Relaxed structures from a DFT study of interstitial C in SiO2 (P3221)

They can include metastable forms and reference structures, such as a clean host or a free molecule. Learned potentials proposed many of the starting structures, and made any amorphous part.

A periodic cell (CO96Si48, charge -2), relaxed in HSE06:
145
Lattice="-12.2981 4.2602 0 -2.4596 -12.7805 0 7.3788 4.2602 10.8321" pbc="T T T"
Si -6.049 -10.543 0.029
Si -8.538 -6.29 0.04
Si -10.91 -1.925 0.007
Si -8.583 2.272 0.014
Si -13.495 -6.205 0.071
O -13.137 -3.542 0.173
O -9.38 -1.687 0.529
O -4.605 -1.769 0.581
O -12.003 2.505 0.634
O -4.614 -10.367 0.701
O -11.961 -6.205 0.652
O -7.089 -6.001 0.663
O -2.274 -5.857 0.685
O -7.122 2.52 0.655
O -4.653 -6.81 1.064
O -2.165 -2.479 1.141
O -4.651 1.753 1.145
O -2.114 -11.211 1.243
O -9.494 -6.811 1.225
O -7.021 -2.503 1.187
O -9.568 1.741 1.176
O -11.745 -2.131 1.347
Si -1.092 -6.737 1.49
Si -3.548 -10.819 1.836
Si -10.972 -6.576 1.831
Si -6.05 -6.533 1.779
Si -3.625 -2.255 1.77
Si -8.508 -2.23 1.763
Si -11.033 1.988 1.817
Si -6.097 2.01 1.791
O -6.59 -7.904 2.436
O -9.08 -3.601 2.386
O -4.168 -3.606 2.442
O -6.615 0.63 2.429
O -11.433 -7.942 2.55
O -1.605 -7.918 2.53
O 0.717 -3.622 2.457
O -1.662 0.606 2.517
O -1.137 -5.526 2.829
O -10.904 -5.406 2.947
O -3.578 -1.125 2.919
O -3.507 -9.683 2.986
O -5.958 -5.428 2.955
O -8.456 -1.14 2.955
O 1.36 -1.132 2.955
O -5.992 3.114 2.96
Si -0.251 -4.414 3.502
Si -7.491 -8.546 3.604
Si -2.579 -8.515 3.61
Si -9.962 -4.263 3.566
Si -5.054 -4.268 3.609
Si -2.608 -0.051 3.625
Si -7.521 -0.003 3.602
Si -10.009 4.251 3.627
O -1.161 -3.273 4.249
O -8.417 -7.431 4.295
O -3.562 -7.416 4.284
O -10.857 -3.175 4.32
O -6.01 -3.167 4.299
O -8.437 1.137 4.269
O -3.54 1.064 4.315
O 1.361 1.147 4.251
O 0.738 -4.951 4.691
O -8.97 -4.907 4.665
O -6.556 -0.639 4.721
O -4.071 3.591 4.725
O -1.701 -9.14 4.828
O -4.099 -4.884 4.753
O -1.705 -0.755 4.757
O -9.134 3.616 4.819
Si -8.498 -6.255 5.391
Si -3.596 -6.267 5.405
Si 1.306 -6.26 5.408
Si -1.19 -2.147 5.391
Si -6.083 -2.007 5.425
Si -3.607 2.221 5.431
Si -8.541 2.256 5.429
Si 1.3 2.258 5.418
O -7.054 -5.974 6.039
O 0.267 -1.882 6.034
O 2.767 2.482 6.046
O -7.088 2.585 6.03
O -2.153 -6.027 6.078
O -4.627 -1.779 6.068
O -9.569 -1.678 6.099
O -2.16 2.445 6.099
O 0.307 -6.766 6.579
O -4.608 -6.71 6.586
O -2.191 -2.578 6.588
O 2.752 -2.53 6.57
O -7.117 -2.429 6.579
O 0.321 1.741 6.591
O -4.651 1.784 6.569
O -7.063 6.074 6.552
Si -6.067 -6.471 7.215
Si -1.138 -6.513 7.229
Si -3.628 -2.253 7.245
Si 1.303 -2.263 7.211
Si -6.116 2.028 7.206
Si -1.126 1.986 7.248
Si 3.781 2.024 7.209
Si -8.55 -2.151 7.27
O -6.711 0.669 7.766
O -4.153 4.923 7.812
O -1.658 -7.878 7.904
O 3.239 -7.827 7.867
O -4.177 -3.59 7.945
O 0.816 -3.615 7.931
O -1.589 0.605 7.919
O 3.277 0.659 7.894
O -3.51 -1.086 8.344
O 1.356 -1.064 8.292
O 3.846 3.167 8.341
O -6.029 -5.367 8.383
O -1.047 -5.393 8.387
O -1.061 3.145 8.368
O -5.997 3.155 8.354
O 3.818 -5.333 8.45
Si 2.326 -8.491 9.011
Si 2.271 0.053 9.009
Si -5.043 4.273 8.995
Si -0.155 4.285 9.045
Si -0.116 -4.268 9.064
Si -5.15 -4.204 9.084
Si -2.581 0.015 9.054
Si -7.554 0.132 9.096
O 3.763 -2.839 9.449
O 1.312 1.222 9.589
O 1.371 -7.389 9.688
O -1.074 -3.157 9.72
O -6.114 -3.102 9.71
O -3.429 1.207 9.682
O -5.984 5.4 9.66
O -1.1 5.428 9.671
O -4.038 3.681 10.093
O -4.207 -4.875 10.22
O 0.816 -4.898 10.217
O -1.7 -0.67 10.219
O 5.712 3.63 10.151
O 0.76 3.678 10.228
O 3.091 -0.513 10.263
C -6.612 -0.313 10.499
Si 3.736 -1.922 10.779
Si 1.298 2.276 10.813
Si 6.228 2.258 10.815

A periodic cell (CO96Si48, charge +1, net moment 1 μB), relaxed in HSE06:
145
Lattice="-12.2981 4.2602 0 -2.4596 -12.7805 0 7.3788 4.2602 10.8321" pbc="T T T"
Si -8.495 2.286 0.012
Si -6.114 -10.568 0.062
O -4.56 -1.943 0.518
O -11.945 -6.005 0.613
O -7.074 -6.013 0.616
O -9.525 -1.813 0.597
O -11.958 2.5 0.627
O -4.644 -10.313 0.671
O -2.168 -5.998 0.652
O -7.048 2.549 0.671
O -2.114 -10.927 1.113
O -4.624 -6.772 1.138
O -2.058 -2.638 1.117
O -11.996 -2.5 1.131
O -9.515 -6.766 1.16
O -7.052 -2.452 1.175
O -4.632 1.705 1.25
O -9.501 1.803 1.176
Si -3.556 -2.531 1.594
Si -3.549 -10.711 1.77
Si -10.97 -6.506 1.798
Si -6.082 -6.526 1.776
Si -1.14 -6.507 1.789
Si -8.538 -2.258 1.788
Si -10.96 2.023 1.809
Si -6.099 2.022 1.861
O -6.609 -7.894 2.433
O -1.659 -7.879 2.447
O -1.496 0.638 2.445
O -11.513 -7.871 2.458
O -4.086 -3.711 2.498
O -9.012 -3.642 2.455
O -11.475 0.642 2.452
O -6.691 0.676 2.512
O -6.012 -5.406 2.942
O -1.052 -5.383 2.941
O -8.537 -1.116 2.924
C -3.65 -1.028 2.912
O -3.522 -9.629 2.959
O -10.899 -5.383 2.953
O 1.364 -1.103 2.954
O -5.988 3.13 3.022
O -4.758 -0.85 3.226
Si -7.528 -8.477 3.622
Si -2.586 -8.487 3.613
Si -5.103 -4.295 3.643
Si -0.111 -4.259 3.597
Si -9.969 -4.247 3.607
Si -7.641 0.01 3.637
Si -9.996 4.291 3.611
Si -2.331 0.2 3.715
O -3.534 -7.354 4.249
O -10.907 -3.097 4.23
O -6.022 -3.119 4.236
O -1.071 -3.118 4.226
O 1.355 1.168 4.25
O -8.469 -7.339 4.252
O -8.576 1.151 4.27
O -3.303 1.302 4.3
O -1.668 -9.115 4.778
O -9.061 -4.857 4.794
O -4.168 -4.881 4.806
O 0.793 -4.874 4.78
O -6.782 -0.665 4.832
O -1.562 -0.638 4.805
O -9.097 3.659 4.792
O -4.109 3.735 4.792
Si -3.613 -6.26 5.431
Si 1.306 -6.265 5.413
Si -8.545 -6.241 5.431
Si -1.122 -2.069 5.443
Si -6.163 -2.028 5.431
Si -8.567 2.277 5.424
Si 1.297 2.279 5.42
Si -3.565 2.396 5.479
O -4.689 -1.754 6.036
O -7.084 2.511 6.007
O -7.087 -6.01 6.077
O -2.16 -6.007 6.066
O 0.306 -1.867 6.122
O -9.55 -1.777 6.086
O 2.747 2.498 6.076
O -2.159 2.66 6.198
O -2.223 -2.519 6.514
O -4.627 1.778 6.513
O -4.614 -6.762 6.584
O 0.291 -6.776 6.557
O -7.114 -2.587 6.599
O 2.789 -2.493 6.628
O 0.275 1.776 6.563
O -7.092 6.023 6.583
Si -6.072 -6.525 7.22
Si -1.154 -6.528 7.215
Si -3.667 -2.266 7.183
Si -6.084 2.01 7.167
Si 3.751 1.989 7.23
Si -8.557 -2.279 7.252
Si 1.333 -2.325 7.279
Si -1.14 2.031 7.282
O -4.17 -3.653 7.821
O -6.602 0.628 7.799
O -1.695 0.625 7.836
O -4.104 4.846 7.821
O -1.679 -7.91 7.852
O 3.204 -7.895 7.928
O 0.851 -3.711 7.933
O 3.22 0.608 7.871
O -3.555 -1.151 8.337
O -5.999 3.114 8.34
O -6.003 -5.431 8.406
O -1.075 -5.424 8.386
O 3.856 -5.401 8.388
O 1.372 -1.191 8.421
O 3.82 3.09 8.408
O -1.013 3.073 8.5
Si -5.062 -4.273 9.014
Si -7.5 0.016 8.989
Si -2.62 -0.018 8.995
Si 2.29 -0.023 9.026
Si -5.038 4.233 8.979
Si 2.277 -8.547 9.068
Si -0.144 -4.302 9.061
Si -0.092 4.264 9.062
O -3.563 1.115 9.638
O 1.3 1.095 9.64
O -5.949 5.407 9.603
O 1.33 -7.439 9.748
O -5.978 -3.12 9.662
O -1.075 -3.137 9.66
O 3.87 -3.105 9.653
O -1.021 5.394 9.721
O -6.52 -0.586 10.12
O -4.098 -4.877 10.158
O -1.687 -0.644 10.15
O 3.234 -0.602 10.211
O -4.122 3.617 10.152
O 5.67 3.601 10.232
O 0.894 3.655 10.194
O 0.731 -4.935 10.259
Si -6.012 -1.961 10.781
Si -1.154 -2.011 10.812
Si 3.768 -2.002 10.822
Si -3.611 2.233 10.797
Si 1.289 2.22 10.786
Si 6.298 2.232 10.779

A periodic cell (CO96Si48, charge +2), relaxed in HSE06:
145
Lattice="-12.2981 4.2602 0 -2.4596 -12.7805 0 7.3788 4.2602 10.8321" pbc="T T T"
Si -13.495 -6.287 0.006
Si -10.994 -2.019 0.068
O -4.543 -1.791 0.108
O -2.16 -6.056 0.605
O -7.099 -6.036 0.639
O -4.661 -10.304 0.672
O -12.054 -6.056 0.676
O -9.505 -1.807 0.681
O -7.16 2.547 0.687
O 0.057 -1.713 0.84
O -2.554 -2.14 0.997
O -4.677 1.683 1.021
O -2.219 -11.089 1.141
O -9.571 -6.799 1.079
O -4.621 -6.768 1.133
C -3.816 -2.068 1.083
O -9.684 1.81 1.065
O -11.997 -2.521 1.227
O -6.964 -2.434 1.209
Si -6.08 2 1.745
Si -3.651 -10.81 1.817
Si -6.087 -6.573 1.754
Si -10.993 -6.535 1.792
Si -1.181 -6.517 1.809
Si -8.486 -2.262 1.838
Si -11.067 2.034 1.846
O -6.587 0.59 2.348
O -6.579 -7.928 2.44
O -11.489 -7.894 2.497
O -1.74 -7.865 2.483
O -8.915 -3.655 2.502
O 0.775 -3.631 2.471
O -1.771 0.594 2.474
O -10.852 -5.385 2.915
O -6.019 -5.423 2.938
O -1.142 -5.35 2.925
O -3.742 -4 2.852
Si -4.137 -2.44 2.902
O -3.55 -9.698 2.981
O -8.412 -1.146 2.997
O 1.388 -1.129 3.005
O -5.923 3.05 2.955
O -3.48 -1.183 3.532
Si -7.517 -8.541 3.604
Si -2.644 -8.535 3.633
Si -9.926 -4.278 3.611
Si -0.197 -4.24 3.603
Si -7.494 0.049 3.557
Si -9.973 4.272 3.65
Si -4.978 -4.576 3.752
Si -2.489 0.093 3.821
O -5.495 -2.886 3.947
O -8.481 -7.407 4.216
O -10.865 -3.123 4.227
O -1.113 -3.054 4.226
O -8.381 1.191 4.228
O -3.608 -7.411 4.308
O 1.363 1.14 4.278
O -3.484 1.198 4.39
O -6.455 -0.549 4.659
O -1.7 -9.137 4.789
O -9.014 -4.918 4.783
O 0.7 -4.895 4.763
O -9.05 3.647 4.821
O -4.12 3.699 4.797
O -1.442 -0.495 4.88
O -4.458 -5.077 5.143
Si -8.528 -6.321 5.412
Si 1.287 -6.26 5.374
Si -1.071 -1.973 5.435
Si -5.977 -1.888 5.354
Si -8.475 2.275 5.427
Si 1.299 2.266 5.429
Si -3.581 2.365 5.503
Si -3.69 -6.454 5.601
O 0.401 -1.874 6.039
O -9.558 -1.679 5.995
O 2.772 2.504 6.03
O -7.057 -6.135 6.058
O -2.227 -6.062 6.118
O -4.608 -1.725 6.122
O -7.024 2.521 6.08
O -2.105 2.599 6.081
O -7.112 -2.592 6.219
O 0.288 -6.786 6.53
O 2.857 -2.57 6.578
O -2.139 -2.44 6.554
O 0.323 1.792 6.627
O -7.08 5.972 6.569
O -4.561 1.899 6.69
O -4.642 -7.029 6.757
Si -8.491 -2.25 7.048
Si -1.14 -6.531 7.224
Si 1.394 -2.356 7.206
Si -1.143 2.035 7.243
Si 3.765 2.011 7.193
Si -6.11 -6.588 7.289
Si -3.565 -2.234 7.264
Si -6.051 2.047 7.279
O -9.014 -3.626 7.687
O -1.667 -7.908 7.871
O 0.865 -3.724 7.856
O -4.109 -3.62 7.857
O -6.507 0.626 7.877
O -1.697 0.66 7.867
O 3.214 0.676 7.906
O -4.265 4.908 8.014
O -8.285 -1.186 8.231
O -5.994 -5.376 8.347
O 1.424 -1.22 8.348
O 3.868 3.174 8.309
O -1.052 -5.413 8.378
O -3.52 -1.125 8.419
O -1.119 3.139 8.419
O -6.088 3.116 8.49
Si 2.35 -8.439 8.871
Si -0.122 -4.261 9.01
Si -5.072 -4.228 9.001
Si -7.48 -0.014 8.993
Si -2.597 0.034 9.049
Si 2.289 -0.048 8.999
Si -0.202 4.314 9
Si -5.149 4.229 9.161
O 1.448 -7.3 9.555
O -6.028 -3.097 9.629
O -1.052 -3.083 9.592
O 3.83 -3.15 9.613
O 1.23 1.024 9.629
O -3.541 1.152 9.716
O -1.097 5.458 9.665
O -6.117 5.346 9.841
O 5.79 3.734 10.017
O -4.152 -4.823 10.178
O 0.774 -4.848 10.216
O -6.637 -0.633 10.218
O -1.644 -0.591 10.191
O 3.216 -0.63 10.191
O 0.723 3.644 10.158
O -4.173 3.627 10.292
Si 1.153 2.217 10.671
Si 1.301 -6.256 10.782
Si -1.168 -2.007 10.79
Si 3.765 -2.036 10.786
Si 6.158 2.383 10.756
Si -1.212 6.573 10.826

A periodic cell (CO96Si48, charge +1, net moment 1 μB), relaxed in HSE06:
145
Lattice="-12.2981 4.2602 0 -2.4596 -12.7805 0 7.3788 4.2602 10.8321" pbc="T T T"
Si -13.497 -6.292 -0.001
Si -11.003 -2.015 0.067
O -4.63 -1.442 0.227
O -2.15 -6.068 0.606
O -7.174 2.524 0.639
O -4.671 -10.316 0.682
O -12.054 -6.069 0.672
O -7.097 -6.014 0.655
O -9.524 -1.791 0.681
O 0.021 -1.764 0.844
O -2.579 -2.209 0.976
O -4.695 1.686 1.01
O -2.221 -11.09 1.133
O -9.567 -6.791 1.084
O -4.617 -6.773 1.112
C -3.934 -2.209 1.055
O -9.699 1.817 1.055
O -11.997 -2.544 1.223
O -6.984 -2.411 1.195
Si -6.104 1.998 1.718
Si -3.655 -10.828 1.819
Si -6.067 -6.552 1.758
Si -10.992 -6.536 1.79
Si -1.174 -6.52 1.813
Si -8.482 -2.252 1.82
Si -11.089 2.027 1.833
O -6.57 -7.912 2.432
O -6.629 0.616 2.355
O -11.485 -7.896 2.495
O -1.739 -7.867 2.488
O -8.928 -3.648 2.482
O -11.484 0.616 2.491
O -1.761 0.58 2.481
Si -4.068 -2.48 2.832
O -10.853 -5.387 2.913
O -5.971 -5.417 2.943
O -1.107 -5.36 2.932
O -5.95 3.081 2.902
O -3.546 -9.704 2.974
O -3.647 -4.037 2.987
O -8.437 -1.146 2.997
O 1.379 -1.124 2.986
Si -7.519 -8.544 3.574
Si -2.646 -8.539 3.63
Si -9.916 -4.279 3.601
Si -0.17 -4.245 3.614
O -3.404 -1.282 3.596
Si -7.51 0.036 3.563
Si -9.975 4.263 3.641
Si -4.949 -4.563 3.789
Si -2.486 0.04 3.812
O -5.491 -2.911 3.943
O -8.473 -7.417 4.211
O -10.859 -3.14 4.239
O -1.064 -3.051 4.244
O -3.607 -7.415 4.307
O 1.373 1.136 4.28
O -8.401 1.157 4.272
O -3.516 1.135 4.36
O -6.456 -0.572 4.641
O -4.127 3.651 4.749
O -1.7 -9.143 4.785
O -8.992 -4.925 4.76
O 0.717 -4.908 4.778
O -9.046 3.633 4.802
O -1.404 -0.471 4.886
O -4.511 -5.107 5.199
Si -5.966 -1.922 5.314
Si -8.517 -6.328 5.403
Si 1.291 -6.278 5.386
Si -1.055 -1.955 5.438
Si -8.475 2.273 5.44
Si 1.305 2.265 5.429
Si -3.59 2.316 5.455
Si -3.7 -6.466 5.608
O -9.558 -1.704 6.016
O -2.1 2.539 6.006
O 2.776 2.511 6.026
O -7.051 -6.161 6.058
O -2.236 -6.059 6.117
O 0.41 -1.85 6.065
O -4.625 -1.726 6.131
O -7.012 2.519 6.068
O -7.107 -2.612 6.195
O 0.276 -6.801 6.529
O -2.136 -2.42 6.546
O 2.866 -2.518 6.623
O 0.328 1.801 6.629
O -7.081 5.975 6.55
O -4.553 1.886 6.67
O -4.636 -7.078 6.758
Si -8.47 -2.277 7.049
Si -1.147 -6.525 7.224
Si 1.399 -2.304 7.245
Si -1.154 2.038 7.21
Si 3.771 2.017 7.191
Si -6.098 -6.606 7.289
Si -3.565 -2.221 7.254
Si -6.039 2.045 7.268
O -8.988 -3.646 7.704
O -1.689 -7.887 7.883
O 0.887 -3.682 7.888
O -4.087 -3.607 7.867
O -6.497 0.625 7.869
O -1.686 0.672 7.871
O 3.225 0.675 7.887
O -4.247 4.894 8.02
O -8.256 -1.2 8.222
O -5.967 -5.374 8.319
O -1.191 3.19 8.332
O 3.875 3.178 8.302
O -1.038 -5.386 8.356
O 1.4 -1.156 8.374
O -3.514 -1.109 8.408
O -6.074 3.111 8.475
Si 2.369 -8.457 8.895
Si -5.07 -4.218 8.991
Si -0.11 -4.25 9.018
Si -7.465 -0.021 8.984
Si -2.592 0.045 9.046
Si 2.306 0 9.022
Si -0.273 4.334 8.973
Si -5.16 4.241 9.162
O 1.467 -7.289 9.538
O 3.843 -3.166 9.611
O -6.036 -3.09 9.609
O -1.042 -3.078 9.61
O -1.174 5.502 9.603
O 1.317 1.104 9.673
O -3.541 1.161 9.709
O -6.124 5.36 9.801
O 5.798 3.715 10.032
O 0.777 -4.857 10.219
O -4.17 -4.795 10.191
O -6.621 -0.633 10.214
O -1.647 -0.586 10.191
O 3.253 -0.647 10.158
O 0.572 3.664 10.159
O -4.199 3.627 10.303
Si 1.214 2.322 10.711
Si 1.297 -6.272 10.779
Si -1.158 -1.994 10.8
Si 3.78 -2.039 10.774
Si 6.065 2.343 10.809
Si -1.243 6.578 10.803

A periodic cell (CO96Si48, charge +2), relaxed in HSE06:
145
Lattice="-12.2981 4.2602 0 -2.4596 -12.7805 0 7.3788 4.2602 10.8321" pbc="T T T"
Si -8.544 2.325 0.014
Si -6.123 -10.524 0.069
Si -3.621 -6.288 0.087
O -4.639 -2.158 0.32
O -11.994 -5.973 0.636
O -7.154 -5.965 0.637
O -9.573 -1.783 0.617
O -4.663 -10.278 0.711
O -7.11 2.573 0.712
O -2.256 -5.944 0.825
Si -3.755 -3.381 0.846
O -12.145 2.442 0.781
O -2.239 -2.912 0.874
O -2.147 -10.978 1.082
O -9.578 -6.779 1.13
O -4.744 -6.8 1.084
O -7.119 -2.485 1.126
O -12.051 -2.432 1.124
O -9.598 1.836 1.129
O -4.656 1.733 1.233
Si -3.554 -10.719 1.775
Si -6.196 -6.571 1.777
Si -11.016 -6.511 1.803
Si -8.585 -2.273 1.788
Si -1.136 -6.48 1.891
Si -11.02 1.999 1.85
Si -6.125 2.011 1.852
O -4.221 -3.913 2.263
O -6.718 -7.969 2.357
O -9.06 -3.66 2.442
O -6.65 0.606 2.439
O -11.565 -7.88 2.454
O -1.626 -7.884 2.492
O -11.431 0.592 2.514
O -1.526 0.637 2.473
O -4.672 -1.216 2.732
O -8.518 -1.156 2.944
O -3.476 -9.658 2.979
O -6.074 -5.538 3.012
O -10.924 -5.408 2.976
O 1.34 -1.134 3
O -1.036 -5.374 3.053
C -3.721 -0.798 3.107
O -6.025 3.055 3.079
Si -7.578 -8.511 3.614
Si -5.105 -4.382 3.56
Si -9.992 -4.266 3.617
Si -7.576 -0.034 3.598
Si -10.007 4.263 3.628
Si -2.549 -8.518 3.652
Si -0.058 -4.261 3.69
Si -2.257 0.277 3.818
O -8.495 -7.356 4.242
O -5.973 -3.182 4.191
O -3.506 -7.391 4.276
O -10.921 -3.114 4.252
O -0.949 -3.075 4.333
O -8.474 1.117 4.259
O 1.34 1.12 4.301
O -3.302 1.323 4.355
O -4.065 -4.883 4.672
O -6.615 -0.7 4.717
O -1.63 -9.148 4.811
O -9.068 -4.87 4.795
O -9.074 3.623 4.781
O -4.098 3.769 4.766
O 0.85 -4.886 4.859
O -1.506 -0.605 4.864
Si -8.533 -6.252 5.42
Si -3.555 -6.232 5.397
Si -6.083 -2.072 5.376
Si -8.514 2.25 5.401
Si 1.337 -6.302 5.457
Si -1.035 -2.02 5.538
Si 1.306 2.241 5.46
Si -3.543 2.469 5.505
O -4.588 -1.797 5.936
O -7.071 -6.011 6.048
O -2.101 -5.981 6.036
O -7.051 2.525 6.013
O -9.503 -1.851 6.103
O 2.761 2.426 6.111
O -2.109 2.714 6.166
O 0.365 -1.745 6.268
O 0.322 -6.8 6.606
O -4.572 -6.656 6.563
O 2.836 -2.553 6.592
O -7.039 -2.532 6.586
O -2.145 -2.469 6.596
O 0.282 1.771 6.618
O -4.579 1.858 6.56
O -7.059 6.006 6.592
Si -6.037 -6.482 7.193
Si -1.138 -6.516 7.217
Si -3.634 -2.245 7.172
Si -6.049 2.073 7.187
Si 1.427 -2.358 7.32
Si -8.478 -2.251 7.275
Si 3.808 2.027 7.257
Si -1.149 2.062 7.294
O -1.713 -7.887 7.839
O -4.15 -3.626 7.804
O -6.529 0.691 7.846
O -1.751 0.671 7.833
O -4.009 4.857 7.782
O 0.872 -3.725 7.937
O 3.31 0.677 8.031
O 3.352 -7.841 8.052
O 3.883 -5.295 8.344
O -3.624 -1.095 8.301
O -5.993 3.204 8.333
O -6.004 -5.387 8.382
O -1.071 -5.415 8.394
O 3.875 3.192 8.358
O -1.057 3.109 8.508
O 1.645 -1.326 8.564
Si -4.984 4.304 8.935
Si -5.064 -4.228 8.991
Si -2.685 0.023 8.985
Si -7.474 0.09 8.994
Si 2.319 -8.487 9.104
Si -0.148 -4.284 9.063
Si 2.274 0.039 9.052
Si -0.127 4.302 9.051
O -5.87 5.534 9.477
O -5.974 -3.05 9.613
O -1.075 -3.1 9.633
O 3.927 -2.949 9.633
O 1.12 1.021 9.564
O -3.615 1.158 9.645
O 1.35 -7.367 9.732
O -1.033 5.433 9.727
O -1.756 -0.63 10.131
O -4.121 -4.831 10.154
O -6.59 -0.539 10.183
O 0.866 3.644 10.156
O -4.135 3.68 10.153
O 0.724 -4.883 10.281
O 5.578 3.595 10.329
O 3.261 -0.385 10.48
Si 1.174 2.181 10.709
Si -1.219 -1.992 10.797
Si -6.044 -1.94 10.778
Si 6.203 2.186 10.773
Si -3.65 2.285 10.797

A periodic cell (CO96Si48), relaxed in HSE06:
145
Lattice="-12.2981 4.2602 0 -2.4596 -12.7805 0 7.3788 4.2602 10.8321" pbc="T T T"
Si -8.496 2.282 0.019
Si -6.101 -10.576 0.065
O -4.548 -1.954 0.494
O -11.939 -6.006 0.609
O -7.072 -6.01 0.635
O -2.166 -6.005 0.648
O -9.523 -1.802 0.593
O -11.983 2.47 0.628
O -4.632 -10.335 0.675
O -7.055 2.549 0.685
O -2.105 -10.918 1.12
O -4.624 -6.768 1.144
O -2.091 -2.707 1.084
O -11.991 -2.473 1.138
O -9.513 -6.766 1.164
O -7.058 -2.477 1.151
O -4.635 1.719 1.241
O -9.516 1.798 1.168
Si -3.564 -2.443 1.672
Si -3.546 -10.731 1.793
Si -10.969 -6.506 1.798
Si -6.078 -6.531 1.794
Si -1.139 -6.488 1.794
Si -8.528 -2.26 1.776
Si -10.975 2.018 1.804
Si -6.095 2.013 1.868
O -6.608 -7.914 2.423
O -4.15 -3.738 2.427
O -9.024 -3.642 2.44
O -11.511 -7.87 2.458
O -1.633 -7.866 2.456
O -11.466 0.639 2.47
O -1.459 0.644 2.484
O -6.698 0.673 2.506
O -3.52 -9.597 2.936
O -1.06 -5.366 2.948
O -8.527 -1.127 2.918
C -3.636 -1.059 2.929
O 1.362 -1.099 2.94
O -10.905 -5.38 2.951
O -6.019 -5.445 2.986
O -5.989 3.124 3.03
O -4.791 -0.912 3.295
Si -7.522 -8.485 3.623
Si -2.581 -8.477 3.606
Si -5.101 -4.285 3.616
Si -9.972 -4.241 3.6
Si -0.123 -4.241 3.61
Si -7.626 -0.005 3.637
Si -9.999 4.287 3.607
Si -2.403 0.132 3.68
O -8.463 -7.334 4.237
O -3.517 -7.337 4.243
O -10.908 -3.091 4.227
O -1.07 -3.089 4.227
O 1.364 1.168 4.25
O -6.056 -3.165 4.264
O -8.574 1.142 4.257
O -3.289 1.327 4.276
O -1.671 -9.116 4.773
O -9.067 -4.855 4.786
O -4.139 -4.856 4.778
O 0.777 -4.873 4.792
O -1.541 -0.578 4.837
O -9.099 3.646 4.782
O -4.116 3.742 4.807
O -6.83 -0.678 4.869
Si 1.301 -6.264 5.416
Si -8.547 -6.241 5.42
Si -3.605 -6.232 5.414
Si -6.16 -2.036 5.418
Si -1.129 -2.017 5.433
Si -8.565 2.263 5.412
Si 1.29 2.278 5.417
Si -3.559 2.381 5.457
O -7.084 2.504 5.997
O -7.099 -6.006 6.082
O -2.158 -5.995 6.073
O 0.313 -1.868 6.111
O -9.558 -1.786 6.096
O -4.701 -1.764 6.056
O 2.74 2.504 6.072
O -2.171 2.67 6.21
O -2.214 -2.5 6.515
O -4.623 1.767 6.501
O 0.285 -6.785 6.555
O -4.615 -6.737 6.559
O -7.11 -2.595 6.603
O 2.792 -2.5 6.621
O 0.271 1.782 6.563
O -7.102 6.017 6.561
Si -6.067 -6.517 7.209
Si -1.156 -6.527 7.219
Si -3.66 -2.263 7.182
Si -6.075 2.007 7.152
Si 3.747 1.989 7.222
Si -8.549 -2.286 7.253
Si 1.333 -2.323 7.268
Si -1.147 2.035 7.279
O -4.142 -3.652 7.835
O -6.603 0.637 7.804
O -1.693 0.631 7.848
O -4.081 4.85 7.813
O -1.684 -7.907 7.855
O 3.213 -7.897 7.941
O 0.854 -3.709 7.929
O 3.216 0.608 7.86
O -3.553 -1.149 8.343
O -5.986 3.121 8.316
O -5.991 -5.424 8.396
O -1.063 -5.426 8.393
O 3.86 -5.401 8.385
O 1.369 -1.188 8.406
O 3.824 3.095 8.392
O -1.016 3.078 8.497
Si -5.051 -4.272 9.014
Si -7.497 0.014 8.99
Si -2.617 -0.019 9.001
Si 2.286 -0.021 9.019
Si -5.029 4.24 8.962
Si 2.281 -8.556 9.076
Si -0.126 -4.305 9.064
Si -0.089 4.258 9.069
O 1.294 1.095 9.626
O -5.941 5.413 9.572
O 1.332 -7.443 9.746
O -5.971 -3.123 9.665
O -1.057 -3.144 9.674
O 3.87 -3.12 9.668
O -3.562 1.107 9.654
O -1.015 5.393 9.725
O -6.508 -0.59 10.112
O -4.118 3.618 10.136
O -4.096 -4.881 10.163
O 0.76 -4.938 10.25
O -1.681 -0.651 10.152
O 3.233 -0.622 10.183
O 0.892 3.646 10.195
O 5.662 3.581 10.237
Si -6.011 -1.963 10.784
Si -1.144 -2.013 10.821
Si 3.766 -2.001 10.825
Si -3.607 2.242 10.797
Si 1.317 2.212 10.791
Si 6.259 2.194 10.793
